Relaxed surfaces of LaLiMg2 (Fm-3m)

Miller indices refer to the conventional cell with roughly a = 7.5 Å. A slab's termination, or an adsorbate's site, needn't be the most stable one. Unless it was free, the lattice is the bulk crystal's, which may come from another functional.

A (110) slab (6 La, 6 Li and 12 Mg atoms), relaxed in r2SCAN:
24
Lattice="5.3228 0 0 0 7.5276 0 0 0 28.947" pbc="T T F"
La 0 0 7.548
Mg 2.661 1.799 8.057
Li 0 3.764 8.053
Mg 2.661 5.729 8.057
Mg 0 1.774 10.285
Mg 0 5.754 10.285
Li 2.661 0 10.579
La 2.661 3.764 10.599
La 0 0 13.04
Li 0 3.764 13.055
Mg 2.661 1.861 13.276
Mg 2.661 5.666 13.276
Mg 0 1.903 15.671
Mg 0 5.625 15.671
Li 2.661 0 15.892
La 2.661 3.764 15.907
La 0 0 18.348
Li 0 3.764 18.368
Mg 2.661 1.99 18.662
Mg 2.661 5.537 18.662
Li 2.661 0 20.894
Mg 0 1.965 20.89
Mg 0 5.562 20.89
La 2.661 3.764 21.399

A (111) slab (8 La, 8 Li and 16 Mg atoms), relaxed in r2SCAN with the first 18 atoms held:
32
Lattice="5.3228 0 0 0 9.2194 0 0 0 33.0242" pbc="T T F"
Mg 0 3.073 12.166
Mg 2.661 7.683 12.166
Li 2.661 1.537 13.253
Li 0 6.146 13.253
Mg 0 0 14.339
Mg 2.661 4.61 14.339
La 0 3.073 15.426
La 2.661 7.683 15.426
Mg 2.661 1.537 16.512
Mg 0 6.146 16.512
Li 0 0 17.599
Li 2.661 4.61 17.599
Mg 0 3.073 18.685
Mg 2.661 7.683 18.685
La 2.661 1.537 19.772
La 0 6.146 19.772
Mg 0 0 20.858
Mg 2.661 4.61 20.858
Mg 0 9.173 8.071
Li 0 3.007 9.124
Li 2.661 7.671 9.115
Mg 2.661 1.376 9.659
Mg 0 6.228 9.932
La 0 0.03 11.093
La 2.661 4.569 11.062
Li 2.661 7.608 21.647
Li 0 3.032 21.897
Mg 2.661 1.161 22.822
Mg 0 6.196 23.155
La 2.661 4.105 24.13
La 0 0.316 24.278
Mg 2.661 7.482 24.411

A (100) slab (4 La, 4 Li and 8 Mg atoms), relaxed in r2SCAN with the first 8 atoms held:
16
Lattice="5.3228 0 0 0 5.3228 0 0 0 28.8133" pbc="T T F"
Li 0 0 11.584
La 2.661 2.661 11.584
Mg 2.661 0 13.466
Mg 0 2.661 13.466
La 0 0 15.348
Li 2.661 2.661 15.348
Mg 2.661 0 17.229
Mg 0 2.661 17.229
La 0 0 7.764
Li 2.661 2.661 8.139
Mg 2.661 0 9.705
Mg 0 2.661 9.705
Li 0 0 19.083
La 2.661 2.661 19.054
Mg 2.661 0 21.073
Mg 0 2.661 21.073

A (311) slab (14 La, 14 Li and 28 Mg atoms), relaxed in r2SCAN:
56
Lattice="5.3228 0 0 0 17.6537 0 0 0 31.5276" pbc="T T F"
La 0 0.557 8.085
Mg 2.661 6.566 8.666
Mg 0 14.929 8.822
Li 0 11.254 9.152
Li 2.661 2.324 9.384
Mg 0 8.038 9.356
Mg 2.661 16.645 9.454
La 0 4.754 9.895
La 2.661 13.304 9.96
Mg 2.661 9.759 10.105
Mg 0 1.799 11.047
Li 0 16.207 11.378
Li 2.661 7.084 11.483
Mg 0 13.041 11.743
Mg 2.661 3.987 11.861
La 0 9.704 12.188
La 2.661 0.667 12.368
Mg 2.661 15.044 12.737
Mg 0 6.403 12.851
Li 2.661 12.002 13.419
Li 0 3.282 13.634
Mg 2.661 8.834 13.986
Mg 0 0.052 14.117
La 0 14.456 14.58
La 2.661 5.63 14.681
Mg 0 11.21 15.1
Mg 2.661 2.376 15.181
Li 0 8.024 15.764
Li 2.661 16.851 15.764
Mg 2.661 13.673 16.347
Mg 0 4.839 16.427
La 2.661 10.418 16.847
La 0 1.593 16.948
Mg 0 15.996 17.411
Mg 2.661 7.215 17.542
Li 0 12.767 17.893
Li 2.661 4.047 18.109
Mg 0 9.646 18.677
Mg 2.661 1.005 18.791
La 2.661 15.381 19.16
La 0 6.345 19.34
Mg 2.661 12.062 19.666
Mg 0 3.008 19.785
Li 2.661 8.964 20.045
Li 0 17.496 20.15
Mg 0 14.25 20.481
Mg 2.661 6.29 21.423
La 2.661 2.745 21.567
La 0 11.295 21.632
Li 2.661 13.725 22.144
Mg 2.661 17.058 22.073
Mg 0 8.011 22.171
Li 0 4.794 22.375
Mg 0 1.12 22.706
Mg 2.661 9.482 22.861
La 0 15.492 23.442

A (331) slab (14 La, 14 Li and 28 Mg atoms), relaxed in r2SCAN with the first 22 atoms held:
56
Lattice="10.6456 0 0 2.6614 11.6008 0 0 0 27.7286" pbc="T T F"
La 5.323 8.548 11.706
La 10.646 8.548 11.706
Mg 2.661 6.716 12.137
Mg 7.984 6.716 12.137
Li 5.323 4.885 12.569
Li 10.646 4.885 12.569
Mg 2.661 3.053 13.001
Mg 7.984 3.053 13.001
La 5.323 1.221 13.433
La 10.646 1.221 13.433
Mg 5.323 10.99 13.864
Mg 10.646 10.99 13.864
Li 2.661 9.159 14.296
Li 7.984 9.159 14.296
Mg 5.323 7.327 14.728
Mg 10.646 7.327 14.728
La 2.661 5.495 15.16
La 7.984 5.495 15.16
Mg 5.323 3.663 15.591
Mg 10.646 3.663 15.591
Li 2.661 1.832 16.023
Li 7.984 1.832 16.023
La 10.148 0.145 8.235
La 5.908 0.156 8.248
Mg 2.695 1.439 8.408
Mg 10.681 9.215 8.576
Mg 5.367 10.068 8.788
Li 7.913 8.018 9.325
Li 2.786 8.03 9.369
Mg 5.439 6.108 9.712
Mg 10.493 6.086 9.728
La 7.96 3.914 9.829
La 2.654 4.402 9.946
Mg 5.118 2.427 10.461
Mg 10.82 2.449 10.46
Li 7.997 0.61 10.977
Li 2.649 0.597 11.124
Mg 2.683 10.443 11.201
Mg 7.962 10.439 11.192
Mg 5.255 0.141 16.513
Mg 0.069 0.167 16.526
La 5.319 9.713 16.914
La 10.656 9.814 16.876
Li 5.316 6.03 17.488
Li 10.648 6.012 17.511
Mg 2.526 7.711 17.616
Mg 8.126 7.733 17.589
Mg 2.668 4.27 18.065
Mg 7.978 4.333 18.088
La 5.337 2.556 18.726
La 10.631 2.59 18.735
Mg 2.654 0.783 18.787
Mg 7.991 0.691 18.902
Li 2.568 10.489 19.228
Li 8.081 10.491 19.224
Mg 10.64 8.471 19.622

A (210) slab (14 La, 14 Li and 28 Mg atoms), relaxed in r2SCAN:
56
Lattice="7.5276 0 0 0 16.8322 0 0 0 27.4225" pbc="T T F"
La 0 0.486 7.88
Li 3.764 16.642 8.215
Mg 2.117 6.144 8.908
Mg 5.411 6.144 8.908
Mg 1.578 14.498 8.858
Mg 5.95 14.498 8.858
La 3.764 3.191 9.156
La 0 11.572 9.263
Li 0 3.432 9.73
Li 3.764 11.927 9.661
Mg 2.009 9.052 10.296
Mg 5.518 9.052 10.296
Mg 1.915 0.807 10.472
Mg 5.612 0.807 10.472
La 3.764 15.054 11.247
Li 0 15.286 11.31
La 0 6.637 11.387
Li 3.764 6.709 11.373
Mg 1.664 12.648 11.827
Mg 5.864 12.648 11.827
Mg 2.093 4.148 11.873
Mg 5.434 4.148 11.873
Li 0 10.077 12.828
La 3.764 10.267 12.793
La 0 1.794 12.888
Li 3.764 1.647 12.951
Mg 2.053 7.574 13.711
Mg 5.474 7.574 13.711
Mg 1.816 15.991 13.711
Mg 5.712 15.991 13.711
La 0 13.355 14.535
Li 3.764 13.502 14.472
La 3.764 4.882 14.63
Li 0 5.072 14.595
Mg 2.093 11.001 15.549
Mg 5.434 11.001 15.549
Mg 1.664 2.501 15.595
Mg 5.864 2.501 15.595
Li 3.764 8.44 16.05
La 0 8.512 16.036
Li 0 16.695 16.112
La 3.764 0.095 16.176
Mg 1.915 14.342 16.951
Mg 5.612 14.342 16.951
Mg 2.009 6.097 17.126
Mg 5.518 6.097 17.126
Li 0 11.717 17.693
Li 3.764 3.222 17.761
La 0 3.577 18.159
La 3.764 11.958 18.267
Mg 2.117 9.005 18.515
Mg 5.411 9.005 18.515
Mg 1.578 0.651 18.565
Mg 5.95 0.651 18.565
Li 3.764 15.34 19.208
La 0 14.663 19.542

A (321) slab (11 La, 11 Li and 22 Mg atoms), relaxed in r2SCAN with the first 12 atoms held:
44
Lattice="9.2194 0 0 3.0731 11.4986 0 0 0 25.6992" pbc="T T F"
Li 7.683 1.643 11.844
Mg 6.146 4.517 11.844
La 4.61 7.392 11.844
Mg 3.073 10.267 11.844
Mg 4.61 1.232 12.85
Li 3.073 4.107 12.85
Mg 10.756 6.981 12.85
La 9.219 9.856 12.85
La 1.537 0.821 13.855
Mg 9.219 3.696 13.855
Li 7.683 6.571 13.855
Mg 6.146 9.445 13.855
Mg 9.327 6.027 7.89
La 8.051 9.142 7.901
Li 1.22 3.071 8.039
Mg 2.852 0.126 8.396
La 11.865 11.161 8.629
Mg 4.872 8.681 8.881
Li 6.304 5.831 9.027
Mg 7.462 2.77 9.125
Mg 2.971 6.029 9.223
La 4.185 2.816 9.916
Mg 8.915 11.462 9.979
Li 10.628 8.372 10.054
Mg 1.212 1.631 10.696
La 9.378 4.843 10.789
Mg 7.712 7.745 10.859
Li 6.156 10.583 11.064
Li 3.063 9.128 14.635
Mg 7.653 0.468 14.84
La 5.987 3.371 14.91
Mg 4.934 6.582 15.003
Li 7.811 11.34 15.646
Mg 9.524 8.25 15.72
La 1.961 5.397 15.783
Mg 3.176 2.184 16.476
Mg 7.904 5.443 16.574
Li 9.062 2.382 16.672
Mg 4.348 11.031 16.818
La 6.573 8.551 17.07
Mg 3.295 8.088 17.303
Li 4.926 5.142 17.66
Mg 6.039 2.186 17.809
La 10.387 10.569 17.798
